Relaxed structures from a DFT study of Al at the Σ3 (110) twist grain boundary in bcc Mo

They can include metastable forms and reference structures, such as a clean host or a free molecule. Learned potentials proposed many of the starting structures, and made any amorphous part.

A periodic cell (AlMo155), relaxed in r2SCAN with the first 24 atoms held:
156
Lattice="7.7178 5.4573 0 -7.7178 5.4573 0 -1.2939 -1.0299 29.1011" pbc="T T T"
Mo -3.859 4.106 0.008
Mo 3.859 4.106 0.008
Mo -3.859 6.834 0.008
Mo 3.859 6.834 0.008
Mo -1.278 2.285 0.075
Mo 1.276 3.164 0.08
Mo -1.278 5.014 0.075
Mo 6.44 5.014 0.075
Mo -6.442 5.892 0.08
Mo 1.276 5.893 0.08
Mo -1.278 7.742 0.075
Mo 1.276 8.621 0.08
Mo -3.873 1.317 26.81
Mo 1.288 2.204 26.816
Mo -3.873 4.046 26.81
Mo 3.845 4.046 26.81
Mo -6.43 4.932 26.816
Mo 1.288 4.933 26.816
Mo -3.873 6.774 26.81
Mo 1.288 7.661 26.816
Mo -1.293 0.379 26.88
Mo -1.293 3.108 26.88
Mo -1.293 5.836 26.88
Mo -1.293 8.565 26.88
Mo 0 1.372 2.289
Mo 2.574 2.286 2.272
Mo -2.575 3.191 2.276
Mo -0.001 4.1 2.285
Mo -5.144 5.015 2.275
Mo 2.573 5.015 2.276
Mo -2.575 5.919 2.273
Mo 5.144 5.92 2.272
Mo -0.002 6.828 2.289
Mo 2.574 7.744 2.274
Mo -2.575 8.649 2.276
Mo -0.001 9.555 2.285
Mo -1.289 2.294 4.503
Mo 1.286 3.199 4.504
Mo -3.86 4.111 4.497
Mo 3.858 4.113 4.492
Mo -1.29 5.023 4.506
Mo 6.428 5.024 4.506
Mo -6.433 5.924 4.497
Mo 1.285 5.927 4.502
Mo -3.862 6.839 4.499
Mo 3.856 6.839 4.5
Mo -1.29 7.752 4.504
Mo 1.286 8.657 4.504
Mo -0.003 1.394 6.737
Mo 2.571 2.3 6.726
Mo -2.58 3.21 6.732
Mo -0.005 4.121 6.733
Mo -5.145 5.029 6.741
Mo 2.569 5.03 6.742
Mo -2.577 5.939 6.732
Mo 5.137 5.939 6.732
Mo -0.004 6.85 6.734
Mo 2.572 7.759 6.733
Mo -2.579 8.667 6.735
Mo -0.003 9.578 6.734
Mo -1.294 2.308 8.959
Mo 1.285 3.215 8.963
Mo -3.867 4.124 8.961
Mo 3.852 4.126 8.968
Mo -1.295 5.039 8.955
Mo 6.425 5.04 8.964
Mo -6.432 5.948 8.962
Mo 1.285 5.95 8.955
Mo -3.866 6.861 8.969
Mo 3.859 6.865 8.977
Mo -1.291 7.772 8.963
Mo 1.275 8.663 8.973
Mo 0.01 4.125 11.145
Mo -0.009 1.403 11.182
Mo 2.567 2.319 11.194
Mo -2.568 3.245 11.222
Mo -5.157 5.045 11.186
Mo 2.573 5.049 11.188
Mo 5.134 5.948 11.189
Mo -2.599 5.957 11.162
Mo -0.029 6.839 11.215
Mo 2.567 7.777 11.181
Mo -2.579 8.688 11.192
Mo -0.003 9.604 11.177
Mo -1.285 2.343 13.381
Mo 1.245 3.243 13.391
Al -1.257 5.1 13.362
Mo 6.434 5.088 13.386
Mo -6.444 5.956 13.396
Mo 1.302 5.969 13.383
Mo -3.842 6.82 13.442
Mo 3.856 6.831 13.444
Mo -1.291 7.838 13.383
Mo 1.265 8.688 13.385
Mo -3.885 4.103 13.452
Mo 3.849 4.105 13.456
Mo -0.021 6.736 15.65
Mo -0.007 1.291 15.687
Mo -2.595 2.17 15.744
Mo -5.154 3.05 15.74
Mo -0.005 4.019 15.68
Mo -2.583 4.897 15.709
Mo 5.128 4.906 15.738
Mo -2.593 7.645 15.747
Mo -0.009 9.48 15.69
Mo 2.571 3.052 15.751
Mo -5.144 5.792 15.757
Mo 2.574 5.778 15.751
Mo -1.297 0.356 17.946
Mo 1.272 2.185 17.942
Mo -1.293 3.083 17.939
Mo -3.863 3.99 17.938
Mo -6.441 4.912 17.941
Mo 1.27 4.909 17.939
Mo -1.301 5.817 17.938
Mo -3.862 6.717 17.945
Mo 1.272 7.633 17.931
Mo -1.292 8.543 17.941
Mo 3.848 3.99 17.955
Mo 3.848 6.718 17.95
Mo -0.011 1.274 20.159
Mo -2.58 2.19 20.162
Mo -5.157 3.09 20.165
Mo 2.563 3.089 20.162
Mo -0.011 4.005 20.157
Mo -2.58 4.915 20.161
Mo 5.138 4.916 20.165
Mo -5.154 5.817 20.16
Mo 2.561 5.821 20.161
Mo -0.013 6.729 20.153
Mo -2.579 7.644 20.165
Mo -0.009 9.459 20.156
Mo -1.295 0.373 22.398
Mo -3.866 1.285 22.394
Mo 1.274 2.189 22.393
Mo -1.294 3.101 22.398
Mo -3.866 4.014 22.393
Mo 3.851 4.014 22.393
Mo -6.442 4.919 22.394
Mo 1.274 4.918 22.393
Mo -1.294 5.831 22.398
Mo -3.865 6.742 22.393
Mo 1.276 7.647 22.392
Mo -1.293 8.558 22.399
Mo -0.009 1.295 24.616
Mo -2.578 2.197 24.617
Mo -5.155 3.112 24.605
Mo 2.564 3.112 24.605
Mo -7.728 4.023 24.617
Mo -0.009 4.023 24.617
Mo -2.578 4.926 24.616
Mo 5.14 4.925 24.617
Mo -5.155 5.841 24.606
Mo 2.564 5.841 24.605
Mo -0.01 6.751 24.617
Mo -2.579 7.654 24.617

A periodic cell (AlMo155), relaxed in r2SCAN with the first 24 atoms held:
156
Lattice="7.7178 5.4573 0 -7.7178 5.4573 0 -1.2939 -1.0299 29.1011" pbc="T T T"
Mo -3.859 4.106 0.008
Mo 3.859 4.106 0.008
Mo -3.859 6.834 0.008
Mo 3.859 6.834 0.008
Mo -1.278 2.285 0.075
Mo 1.276 3.164 0.08
Mo -1.278 5.014 0.075
Mo 6.44 5.014 0.075
Mo -6.442 5.892 0.08
Mo 1.276 5.893 0.08
Mo -1.278 7.742 0.075
Mo 1.276 8.621 0.08
Mo -3.873 1.317 26.81
Mo 1.288 2.204 26.816
Mo -3.873 4.046 26.81
Mo 3.845 4.046 26.81
Mo -6.43 4.932 26.816
Mo 1.288 4.933 26.816
Mo -3.873 6.774 26.81
Mo 1.288 7.661 26.816
Mo -1.293 0.379 26.88
Mo -1.293 3.108 26.88
Mo -1.293 5.836 26.88
Mo -1.293 8.565 26.88
Mo -0.001 1.369 2.287
Mo 2.573 2.284 2.273
Mo -2.576 3.188 2.274
Mo -0.002 4.097 2.287
Mo -5.145 5.012 2.274
Mo 2.574 5.013 2.273
Mo -2.575 5.917 2.273
Mo 5.143 5.917 2.275
Mo -0.002 6.827 2.287
Mo 2.572 7.742 2.273
Mo -2.575 8.646 2.273
Mo -0.002 9.555 2.287
Mo -1.291 2.291 4.504
Mo 1.285 3.195 4.502
Mo -3.862 4.107 4.497
Mo 3.856 4.106 4.498
Mo -1.291 5.019 4.504
Mo 6.427 5.019 4.503
Mo -6.434 5.924 4.502
Mo 1.285 5.923 4.502
Mo -3.862 6.835 4.497
Mo 3.856 6.834 4.497
Mo -1.291 7.747 4.504
Mo 1.285 8.651 4.503
Mo -0.005 1.385 6.733
Mo 2.57 2.294 6.735
Mo -2.58 3.204 6.732
Mo -0.006 4.115 6.732
Mo -5.147 5.022 6.735
Mo 2.569 5.023 6.735
Mo -2.581 5.933 6.732
Mo 5.137 5.932 6.731
Mo -0.006 6.843 6.733
Mo 2.57 7.751 6.734
Mo -2.581 8.663 6.731
Mo -0.006 9.573 6.733
Mo -1.296 2.305 8.96
Mo 1.279 3.207 8.963
Mo -3.869 4.123 8.971
Mo 3.851 4.12 8.966
Mo -1.296 5.032 8.963
Mo 6.424 5.035 8.965
Mo -6.438 5.937 8.964
Mo 1.28 5.937 8.96
Mo -3.867 6.848 8.968
Mo 3.853 6.852 8.968
Mo -1.294 7.764 8.964
Mo 1.281 8.667 8.96
Mo -0.004 1.404 11.191
Mo 2.567 2.31 11.192
Mo -2.586 3.22 11.199
Mo -0.011 4.133 11.177
Mo -5.159 5.035 11.192
Mo 2.563 5.039 11.186
Mo -2.587 5.943 11.191
Mo 5.137 5.941 11.189
Mo -0.01 6.861 11.174
Mo 2.567 7.767 11.19
Mo -2.585 8.668 11.189
Mo -0.004 9.592 11.184
Mo -1.292 2.348 13.39
Mo 1.264 3.22 13.384
Mo 3.851 4.106 13.446
Mo -1.283 5.077 13.378
Mo 6.436 5.065 13.375
Mo 1.268 5.94 13.393
Mo -6.443 5.95 13.422
Mo 3.85 6.832 13.442
Mo -1.285 7.803 13.383
Mo 1.267 8.659 13.382
Mo -3.88 4.119 13.484
Mo -3.865 6.836 13.451
Mo -0.031 1.304 15.677
Mo -2.596 2.17 15.745
Mo -0.007 4.03 15.688
Mo -2.559 4.888 15.746
Mo 5.13 4.902 15.734
Mo 2.568 5.783 15.747
Mo -0.014 6.758 15.675
Mo -2.619 7.615 15.738
Mo 0.014 9.5 15.69
Mo -5.157 3.031 15.751
Mo 2.568 3.071 15.751
Al -5.118 5.769 15.771
Mo -1.301 0.362 17.947
Mo 1.285 2.163 17.909
Mo -1.295 3.086 17.949
Mo -3.889 4.026 17.915
Mo 3.847 4.004 17.947
Mo 1.27 4.917 17.941
Mo -1.29 5.815 17.945
Mo 1.275 7.635 17.94
Mo -1.296 8.544 17.938
Mo -6.462 4.908 17.969
Mo -3.851 6.739 17.985
Mo 3.853 6.718 17.951
Mo -0.006 3.998 20.148
Mo -0.015 1.284 20.164
Mo -2.587 2.202 20.153
Mo -5.152 3.092 20.162
Mo 2.558 3.098 20.166
Mo -2.576 4.914 20.17
Mo 5.142 4.917 20.164
Mo -5.159 5.825 20.17
Mo 2.561 5.822 20.161
Mo -0.014 6.739 20.158
Mo -2.577 7.649 20.163
Mo -0.013 9.461 20.156
Mo -1.294 0.376 22.392
Mo -3.866 1.287 22.393
Mo 1.274 2.192 22.395
Mo -1.294 3.103 22.402
Mo -3.868 4.016 22.393
Mo 3.851 4.015 22.39
Mo -6.442 4.92 22.393
Mo 1.272 4.921 22.394
Mo -1.298 5.832 22.391
Mo -3.868 6.746 22.393
Mo 1.273 7.651 22.39
Mo -1.295 8.563 22.407
Mo -0.01 1.295 24.619
Mo -2.578 2.198 24.615
Mo -5.154 3.114 24.606
Mo 2.563 3.114 24.607
Mo -7.728 4.024 24.616
Mo -0.012 4.025 24.615
Mo -2.578 4.928 24.618
Mo 5.138 4.93 24.623
Mo -5.154 5.843 24.604
Mo 2.563 5.842 24.603
Mo -0.008 6.752 24.622
Mo -2.577 7.656 24.615

A periodic cell (AlMo155), relaxed in r2SCAN with the first 24 atoms held:
156
Lattice="7.7178 5.4573 0 -7.7178 5.4573 0 -1.2939 -1.0299 29.1011" pbc="T T T"
Mo -3.859 4.106 0.008
Mo 3.859 4.106 0.008
Mo -3.859 6.834 0.008
Mo 3.859 6.834 0.008
Mo -1.278 2.285 0.075
Mo 1.276 3.164 0.08
Mo -1.278 5.014 0.075
Mo 6.44 5.014 0.075
Mo -6.442 5.892 0.08
Mo 1.276 5.893 0.08
Mo -1.278 7.742 0.075
Mo 1.276 8.621 0.08
Mo -3.873 1.317 26.81
Mo 1.288 2.204 26.816
Mo -3.873 4.046 26.81
Mo 3.845 4.046 26.81
Mo -6.43 4.932 26.816
Mo 1.288 4.933 26.816
Mo -3.873 6.774 26.81
Mo 1.288 7.661 26.816
Mo -1.293 0.379 26.88
Mo -1.293 3.108 26.88
Mo -1.293 5.836 26.88
Mo -1.293 8.565 26.88
Mo 0.003 1.352 2.286
Mo 2.578 2.267 2.276
Mo -2.57 3.17 2.272
Mo 0.002 4.081 2.289
Mo -5.14 4.995 2.273
Mo 2.576 4.995 2.272
Mo -2.571 5.899 2.275
Mo 5.147 5.9 2.275
Mo 0.003 6.812 2.284
Mo 2.578 7.724 2.276
Mo -2.571 8.629 2.273
Mo 0.003 9.539 2.289
Mo -1.283 2.257 4.505
Mo 1.292 3.162 4.502
Mo -3.853 4.075 4.499
Mo 3.865 4.076 4.5
Mo -1.282 4.99 4.498
Mo 6.435 4.987 4.503
Mo -6.424 5.891 4.505
Mo 1.293 5.89 4.504
Mo -3.855 6.804 4.496
Mo 3.863 6.802 4.492
Mo -1.283 7.714 4.505
Mo 1.292 8.619 4.503
Mo 0.008 1.337 6.732
Mo 2.584 2.246 6.733
Mo -2.567 3.157 6.724
Mo 0.008 4.063 6.737
Mo -5.137 4.975 6.733
Mo 2.584 4.976 6.733
Mo -2.568 5.885 6.739
Mo 5.152 5.884 6.741
Mo 0.006 6.793 6.734
Mo 2.583 7.704 6.736
Mo -2.569 8.613 6.73
Mo 0.008 9.522 6.733
Mo -1.282 2.242 8.963
Mo 1.298 3.15 8.957
Mo 3.863 4.048 8.978
Mo -3.847 4.054 8.969
Mo -1.283 4.967 8.962
Mo 6.435 4.964 8.954
Mo -6.419 5.875 8.952
Mo 1.298 5.874 8.963
Mo -3.847 6.791 8.961
Mo 3.87 6.788 8.968
Mo -1.272 7.709 8.974
Mo 1.294 8.6 8.961
Mo -0.007 1.334 11.141
Mo 2.571 2.209 11.225
Mo -2.563 3.134 11.195
Mo 0.013 4.056 11.181
Mo -5.112 4.954 11.159
Mo 2.587 4.965 11.19
Mo -2.556 5.867 11.187
Mo 5.148 5.861 11.191
Mo 0.007 6.77 11.175
Mo 2.584 7.682 11.193
Mo -2.564 8.592 11.182
Mo 0.033 9.535 11.215
Al -6.459 5.824 13.344
Mo -1.234 2.214 13.384
Mo 1.291 3.122 13.382
Mo -3.866 4.065 13.443
Mo 6.419 4.947 13.379
Mo -1.267 4.961 13.39
Mo 1.288 5.836 13.387
Mo -1.259 7.687 13.378
Mo 1.295 8.544 13.382
Mo 3.864 4.056 13.453
Mo -3.828 6.782 13.459
Mo 3.871 6.783 13.461
Mo -0.003 1.339 15.679
Mo -2.579 2.265 15.748
Mo 0.001 4.063 15.681
Mo -5.145 5.888 15.71
Mo 2.583 5.875 15.748
Mo 0.004 6.79 15.684
Mo -2.572 7.723 15.738
Mo 0.008 9.531 15.651
Mo -5.131 3.139 15.751
Mo 2.591 3.158 15.757
Mo -2.582 4.987 15.755
Mo 5.137 4.997 15.751
Mo -1.278 0.422 17.941
Mo 1.284 2.249 17.939
Mo -1.28 3.146 17.942
Mo -3.863 4.068 17.944
Mo -6.425 4.973 17.934
Mo 1.287 4.977 17.946
Mo -1.285 5.876 17.941
Mo -3.861 6.795 17.94
Mo 1.284 7.704 17.94
Mo -1.28 8.611 17.932
Mo 3.866 4.066 17.953
Mo 3.863 6.795 17.956
Mo 0 1.325 20.156
Mo -2.571 2.241 20.163
Mo -5.148 3.145 20.164
Mo 2.572 3.14 20.162
Mo -0.002 4.057 20.158
Mo -2.571 4.97 20.161
Mo 5.15 4.967 20.162
Mo -5.147 5.872 20.161
Mo 2.571 5.871 20.165
Mo -0.003 6.787 20.156
Mo -2.568 7.697 20.165
Mo 0.001 9.516 20.154
Mo -1.287 0.408 22.399
Mo -3.859 1.322 22.393
Mo 1.281 2.225 22.392
Mo -1.287 3.137 22.4
Mo -3.86 4.051 22.393
Mo 3.858 4.05 22.395
Mo -6.437 4.953 22.391
Mo 1.282 4.953 22.392
Mo -1.288 5.865 22.4
Mo -3.86 6.779 22.393
Mo 1.28 7.682 22.393
Mo -1.289 8.593 22.399
Mo -0.006 1.312 24.617
Mo -2.576 2.216 24.616
Mo -5.15 3.131 24.606
Mo 2.567 3.132 24.606
Mo -7.723 4.041 24.617
Mo -0.006 4.04 24.616
Mo -2.575 4.944 24.617
Mo 5.143 4.945 24.616
Mo -5.15 5.86 24.606
Mo 2.567 5.86 24.606
Mo -0.006 6.769 24.616
Mo -2.575 7.674 24.616

A periodic cell (AlMo155), relaxed in r2SCAN with the first 24 atoms held:
156
Lattice="7.7178 5.4573 0 -7.7178 5.4573 0 -1.2939 -1.0299 29.1011" pbc="T T T"
Mo -3.859 4.106 0.008
Mo 3.859 4.106 0.008
Mo -3.859 6.834 0.008
Mo 3.859 6.834 0.008
Mo -1.278 2.285 0.075
Mo 1.276 3.164 0.08
Mo -1.278 5.014 0.075
Mo 6.44 5.014 0.075
Mo -6.442 5.892 0.08
Mo 1.276 5.893 0.08
Mo -1.278 7.742 0.075
Mo 1.276 8.621 0.08
Mo -3.873 1.317 26.81
Mo 1.288 2.204 26.816
Mo -3.873 4.046 26.81
Mo 3.845 4.046 26.81
Mo -6.43 4.932 26.816
Mo 1.288 4.933 26.816
Mo -3.873 6.774 26.81
Mo 1.288 7.661 26.816
Mo -1.293 0.379 26.88
Mo -1.293 3.108 26.88
Mo -1.293 5.836 26.88
Mo -1.293 8.565 26.88
Mo 0.001 1.353 2.287
Mo 2.576 2.266 2.274
Mo -2.572 3.171 2.273
Mo 0.001 4.081 2.286
Mo -5.142 4.995 2.274
Mo 2.576 4.995 2.275
Mo -2.572 5.899 2.273
Mo 5.146 5.899 2.272
Mo 0.002 6.809 2.287
Mo 2.576 7.724 2.273
Mo -2.572 8.628 2.273
Mo 0.002 9.537 2.287
Mo -1.285 2.256 4.503
Mo 1.291 3.161 4.503
Mo -3.856 4.074 4.497
Mo 3.862 4.074 4.497
Mo -1.285 4.985 4.503
Mo 6.432 4.985 4.502
Mo -6.427 5.889 4.502
Mo 1.29 5.889 4.502
Mo -3.856 6.803 4.497
Mo 3.862 6.803 4.497
Mo -1.285 7.714 4.503
Mo 1.29 8.618 4.503
Mo 0.004 1.335 6.731
Mo 2.579 2.245 6.733
Mo -2.571 3.156 6.733
Mo 0.004 4.064 6.732
Mo -5.138 4.973 6.733
Mo 2.579 4.974 6.733
Mo -2.572 5.884 6.733
Mo 5.147 5.884 6.732
Mo 0.005 6.791 6.733
Mo 2.579 7.701 6.732
Mo -2.572 8.613 6.732
Mo 0.004 9.52 6.732
Mo -1.282 2.241 8.963
Mo 1.294 3.142 8.959
Mo -3.853 4.056 8.967
Mo 3.863 4.053 8.967
Mo -1.282 4.967 8.965
Mo 6.435 4.969 8.96
Mo -6.424 5.872 8.961
Mo 1.291 5.87 8.963
Mo -3.851 6.782 8.971
Mo 3.863 6.784 8.965
Mo -1.284 7.695 8.961
Mo 1.291 8.599 8.962
Mo 0.01 1.314 11.175
Mo 2.582 2.227 11.198
Mo -2.57 3.133 11.191
Mo 0.001 4.044 11.188
Mo -5.133 4.96 11.189
Mo 2.579 4.962 11.19
Mo -2.563 5.866 11.194
Mo 5.152 5.862 11.185
Mo -0.001 6.769 11.184
Mo 2.581 7.691 11.188
Mo -2.57 8.593 11.19
Mo 0.006 9.5 11.172
Mo -1.262 2.226 13.374
Mo 1.291 3.105 13.391
Mo 3.867 4.049 13.446
Mo -1.28 4.95 13.422
Mo 6.448 4.965 13.386
Mo -6.435 5.832 13.376
Mo 1.28 5.843 13.375
Mo 3.865 6.777 13.449
Mo -1.268 7.7 13.379
Mo 1.283 8.564 13.383
Mo -3.858 4.041 13.45
Mo -3.842 6.766 13.482
Mo 0.001 1.333 15.68
Mo -2.573 2.258 15.748
Mo -5.098 3.182 15.744
Mo 0.027 4.06 15.672
Mo 5.144 5.002 15.745
Mo -5.165 5.905 15.75
Mo 2.584 5.889 15.74
Mo -0.014 6.779 15.69
Mo 0.008 9.518 15.67
Mo 2.592 3.165 15.752
Al -2.605 5.019 15.782
Mo -2.568 7.757 15.751
Mo -1.276 0.421 17.94
Mo 1.288 2.254 17.947
Mo -1.291 3.178 17.907
Mo -6.434 4.985 17.942
Mo 1.295 4.978 17.945
Mo -3.83 6.768 17.914
Mo 3.868 6.79 17.947
Mo 1.29 7.711 17.935
Mo -1.28 8.62 17.941
Mo -3.87 4.056 17.988
Mo 3.861 4.076 17.953
Mo -1.26 5.89 17.971
Mo -0.004 1.34 20.148
Mo -2.564 2.239 20.167
Mo -5.146 3.145 20.163
Mo 2.582 3.135 20.152
Mo 0.006 4.054 20.164
Mo -2.563 4.971 20.171
Mo 5.151 4.972 20.162
Mo -5.148 5.882 20.17
Mo 2.57 5.878 20.163
Mo 0.005 6.792 20.158
Mo -2.571 7.703 20.163
Mo 0.005 9.514 20.158
Mo -1.285 0.409 22.4
Mo -3.858 1.325 22.39
Mo 1.282 2.228 22.395
Mo -1.286 3.139 22.401
Mo -3.857 4.052 22.393
Mo 3.859 4.053 22.393
Mo -6.432 4.957 22.384
Mo 1.282 4.955 22.385
Mo -1.288 5.867 22.4
Mo -3.857 6.781 22.394
Mo 1.283 7.683 22.4
Mo -1.285 8.595 22.398
Mo -0.004 1.312 24.614
Mo -2.573 2.217 24.617
Mo -5.15 3.133 24.604
Mo 2.568 3.133 24.604
Mo -7.724 4.044 24.623
Mo -0.005 4.043 24.619
Mo -2.573 4.946 24.615
Mo 5.145 4.947 24.614
Mo -5.15 5.861 24.607
Mo 2.57 5.858 24.612
Mo -0.004 6.77 24.616
Mo -2.575 7.675 24.617

A periodic cell (AlMo155), relaxed in r2SCAN with the first 24 atoms held:
156
Lattice="7.7178 5.4573 0 -7.7178 5.4573 0 -1.2939 -1.0299 29.1011" pbc="T T T"
Mo -3.859 4.106 0.008
Mo 3.859 4.106 0.008
Mo -3.859 6.834 0.008
Mo 3.859 6.834 0.008
Mo -1.278 2.285 0.075
Mo 1.276 3.164 0.08
Mo -1.278 5.014 0.075
Mo 6.44 5.014 0.075
Mo -6.442 5.892 0.08
Mo 1.276 5.893 0.08
Mo -1.278 7.742 0.075
Mo 1.276 8.621 0.08
Mo -3.873 1.317 26.81
Mo 1.288 2.204 26.816
Mo -3.873 4.046 26.81
Mo 3.845 4.046 26.81
Mo -6.43 4.932 26.816
Mo 1.288 4.933 26.816
Mo -3.873 6.774 26.81
Mo 1.288 7.661 26.816
Mo -1.293 0.379 26.88
Mo -1.293 3.108 26.88
Mo -1.293 5.836 26.88
Mo -1.293 8.565 26.88
Mo -0.003 1.369 2.288
Mo 2.571 2.284 2.273
Mo -2.577 3.188 2.276
Mo -0.003 4.098 2.286
Mo -5.146 5.013 2.276
Mo 2.571 5.013 2.275
Mo -2.577 5.917 2.273
Mo 5.14 5.916 2.273
Mo -0.003 6.826 2.288
Mo 2.572 7.742 2.273
Mo -2.577 8.646 2.275
Mo -0.003 9.555 2.287
Mo -1.295 2.289 4.5
Mo 1.281 3.196 4.503
Mo -3.865 4.107 4.498
Mo 3.853 4.107 4.497
Mo -1.294 5.02 4.504
Mo 6.425 5.021 4.505
Mo -6.436 5.923 4.502
Mo 1.283 5.925 4.499
Mo -3.865 6.836 4.499
Mo 3.852 6.835 4.499
Mo -1.294 7.748 4.503
Mo 1.28 8.651 4.504
Mo -0.009 1.388 6.738
Mo 2.566 2.294 6.734
Mo -2.585 3.208 6.733
Mo -0.01 4.115 6.725
Mo -5.153 5.023 6.735
Mo 2.565 5.023 6.736
Mo -2.586 5.935 6.732
Mo 5.133 5.934 6.732
Mo -0.011 6.843 6.738
Mo 2.565 7.753 6.735
Mo -2.584 8.665 6.731
Mo -0.01 9.572 6.731
Mo -1.299 2.307 8.963
Mo 1.272 3.215 8.961
Mo -3.873 4.122 8.966
Mo 3.844 4.123 8.965
Mo -1.301 5.033 8.963
Mo 6.413 5.029 8.969
Mo -6.444 5.936 8.957
Mo 1.272 5.939 8.96
Mo -3.873 6.853 8.959
Mo 3.845 6.852 8.965
Mo -1.299 7.769 8.958
Mo 1.279 8.675 8.969
Mo -0.022 1.407 11.172
Mo 2.543 2.315 11.17
Mo -2.596 3.211 11.191
Mo -0.017 4.134 11.179
Mo 2.561 5.049 11.189
Mo -5.147 5.063 11.217
Mo -2.581 5.948 11.169
Mo 5.13 5.951 11.185
Mo -0.012 6.864 11.174
Mo 2.552 7.764 11.188
Mo -2.604 8.657 11.211
Mo -0.015 9.592 11.173
Mo -1.291 2.343 13.383
Mo 1.272 3.221 13.386
Mo -3.878 4.077 13.449
Mo 3.842 4.128 13.441
Mo -1.328 5.094 13.39
Mo 6.426 5.086 13.379
Mo -6.472 5.937 13.388
Mo 1.255 5.947 13.392
Al -3.879 6.829 13.445
Mo 3.842 6.831 13.447
Mo -1.279 7.82 13.383
Mo 1.26 8.667 13.393
Mo -0.024 1.295 15.687
Mo -2.594 2.17 15.741
Mo 2.57 3.028 15.719
Mo -0.015 4.019 15.69
Mo -2.598 4.899 15.738
Mo 5.121 4.895 15.735
Mo -5.147 5.787 15.731
Mo 2.563 5.785 15.75
Mo -0.008 6.74 15.693
Mo -2.588 7.617 15.73
Mo -0.013 9.477 15.692
Mo -5.154 3.054 15.755
Mo -1.297 0.356 17.941
Mo 1.273 2.179 17.937
Mo -1.299 3.088 17.939
Mo 3.849 3.988 17.944
Mo -6.447 4.91 17.939
Mo 1.278 4.901 17.934
Mo -1.296 5.812 17.944
Mo 1.27 7.635 17.945
Mo -1.296 8.541 17.935
Mo -3.872 3.992 17.95
Mo -3.867 6.718 17.959
Mo 3.849 6.717 17.952
Mo -0.012 1.272 20.154
Mo -2.581 2.188 20.164
Mo -5.158 3.091 20.162
Mo 2.56 3.09 20.163
Mo -0.011 4.003 20.158
Mo -2.58 4.915 20.168
Mo 5.138 4.912 20.162
Mo -5.155 5.821 20.159
Mo 2.562 5.817 20.163
Mo -0.013 6.734 20.154
Mo -2.581 7.644 20.163
Mo -0.012 9.462 20.166
Mo -1.296 0.376 22.401
Mo -3.867 1.285 22.391
Mo 1.275 2.189 22.393
Mo -1.294 3.101 22.398
Mo -3.868 4.015 22.394
Mo 3.85 4.014 22.393
Mo -6.446 4.918 22.391
Mo 1.273 4.919 22.393
Mo -1.296 5.831 22.399
Mo -3.867 6.743 22.393
Mo 1.274 7.644 22.396
Mo -1.294 8.559 22.397
Mo -0.01 1.294 24.616
Mo -2.579 2.198 24.618
Mo -5.155 3.112 24.605
Mo 2.562 3.112 24.605
Mo -7.728 4.024 24.617
Mo -0.01 4.023 24.616
Mo -2.578 4.925 24.616
Mo 5.138 4.926 24.616
Mo -5.154 5.841 24.607
Mo 2.563 5.84 24.607
Mo -0.01 6.752 24.617
Mo -2.578 7.655 24.617
